Relaxed structures: MgSe/ZnSe0.5625Te0.4375 on ZnSe0.375Te0.625(001)

Each layer is strained to the substrate's lattice, and an alloy is one quasirandom cell.

Bulk MgSe, strained in its (001) plane (MgSe), relaxed in r2SCAN+rVV10:
{"group": "I-4m2", "cell": {"a": 4.187, "c": 5.955}, "sites": [["Mg", "2d", 0, 0.5, 0.75], ["Se", "2b", 0, 0, 0.5]]}

Bulk ZnSe0.5625Te0.4375, strained in its (001) plane (9 Se, 7 Te and 16 Zn atoms), relaxed in r2SCAN+rVV10:
32
Lattice="8.375 0 0 0 8.375 0 0 0 11.4722" pbc="T T T"
Zn 0.107 0.107 0.724
Zn 4.071 0.004 0.835
Zn 0.01 4.087 0.802
Zn 4.179 4.181 0.899
Se 2.053 0.033 2.222
Te 6.312 0.028 2.205
Se 2.06 4.154 2.197
Se 6.315 4.153 2.212
Zn 2.004 6.266 3.489
Zn 2.076 2.111 3.589
Zn 6.396 6.191 3.611
Zn 6.288 2.177 3.705
Se 0.044 2.109 4.993
Se 4.135 2.113 4.979
Se 0.059 6.266 4.992
Te 4.151 6.263 4.99
Zn 0.102 0.004 6.331
Zn 0.104 4.184 6.343
Zn 4.082 0.109 6.409
Zn 4.076 4.079 6.448
Se 2.063 0.031 7.834
Te 6.307 0.038 7.815
Se 2.056 4.152 7.835
Te 6.309 4.154 7.832
Zn 2.072 6.265 9.143
Zn 2.01 2.106 9.246
Zn 6.268 6.292 9.316
Zn 6.405 2.088 9.426
Se 0.068 2.114 10.785
Te 4.156 2.107 10.78
Te 0.036 6.268 10.785
Te 4.125 6.266 10.784

A superlattice of the two layers (24 Mg, 39 Se, 9 Te and 24 Zn atoms), relaxed in r2SCAN:
96
Lattice="8.375 0 0 0 8.375 0 0 0 35.0982" pbc="T T T"
Mg 0.001 0.001 0.672
Mg 0.019 4.184 0.717
Mg 4.191 0.106 0.775
Mg 4.175 4.08 0.82
Se 2.07 0.014 2.22
Se 6.31 0.015 2.22
Se 6.31 4.17 2.237
Se 2.069 4.17 2.267
Mg 2.072 2.079 3.75
Mg 6.306 2.088 3.74
Mg 2.093 6.292 3.715
Mg 6.285 6.284 3.706
Se 4.191 2.089 5.207
Se 4.191 6.283 5.2
Se 8.374 6.284 5.209
Se 8.374 2.089 5.252
Mg 0.001 4.198 6.714
Mg 4.188 4.188 6.696
Mg 0 8.362 6.72
Mg 4.189 8.372 6.702
Se 2.099 4.189 8.197
Se 6.277 4.189 8.196
Se 2.099 8.371 8.199
Se 6.277 8.371 8.198
Mg 2.094 2.093 9.689
Mg 6.281 2.091 9.685
Mg 2.095 6.28 9.692
Mg 6.28 6.282 9.688
Se 4.19 2.089 11.179
Se 8.372 2.089 11.179
Se 4.189 6.286 11.177
Se 8.372 6.285 11.179
Mg 8.373 0 12.681
Mg 4.197 4.19 12.658
Mg 8.364 4.188 12.664
Mg 4.187 8.373 12.676
Se 2.096 4.194 14.128
Se 6.277 4.193 14.165
Se 2.096 8.372 14.17
Se 6.277 8.372 14.174
Mg 2.105 2.117 15.626
Mg 2.093 6.261 15.643
Mg 6.266 2.097 15.654
Mg 6.277 6.281 15.671
Se 0.011 2.121 17.099
Se 4.172 2.116 17.147
Se 0.011 6.267 17.142
Se 4.17 6.261 17.153
Zn 0.073 0.03 18.432
Zn 4.098 0.001 18.469
Zn 4.188 4.187 18.543
Zn 8.37 4.172 18.502
Se 2.07 0.022 19.871
Te 6.291 0.014 19.914
Se 2.073 4.171 19.863
Se 6.298 4.171 19.908
Zn 2.012 6.274 21.179
Zn 2.077 2.11 21.255
Zn 6.368 6.188 21.336
Zn 6.286 2.182 21.393
Se 0.049 2.112 22.686
Se 4.129 2.114 22.68
Se 0.058 6.265 22.69
Te 4.134 6.264 22.722
Zn 0.098 0.006 24.041
Zn 4.082 0.115 24.135
Zn 0.104 4.184 24.062
Zn 4.076 4.074 24.172
Se 2.058 0.034 25.56
Te 6.309 0.04 25.552
Se 2.054 4.152 25.566
Te 6.311 4.154 25.568
Zn 2.076 6.267 26.884
Zn 2.009 2.107 26.982
Zn 6.271 6.292 27.069
Zn 6.407 2.089 27.179
Se 0.075 2.11 28.543
Te 4.148 2.107 28.54
Te 0.046 6.268 28.544
Te 4.123 6.267 28.546
Zn 0.119 0.105 29.974
Zn 0.03 4.084 30.042
Zn 4.064 0.005 30.085
Zn 4.171 4.18 30.146
Te 6.316 0.03 31.445
Se 6.323 4.147 31.444
Se 2.054 0.032 31.507
Se 2.062 4.151 31.484
Zn 6.403 6.184 32.847
Zn 2.002 6.263 32.809
Zn 2.078 2.109 32.907
Zn 6.29 2.179 32.953
Se 0.011 2.115 34.302
Se 4.173 2.115 34.281
Se 0.024 6.257 34.291
Te 4.188 6.258 34.265
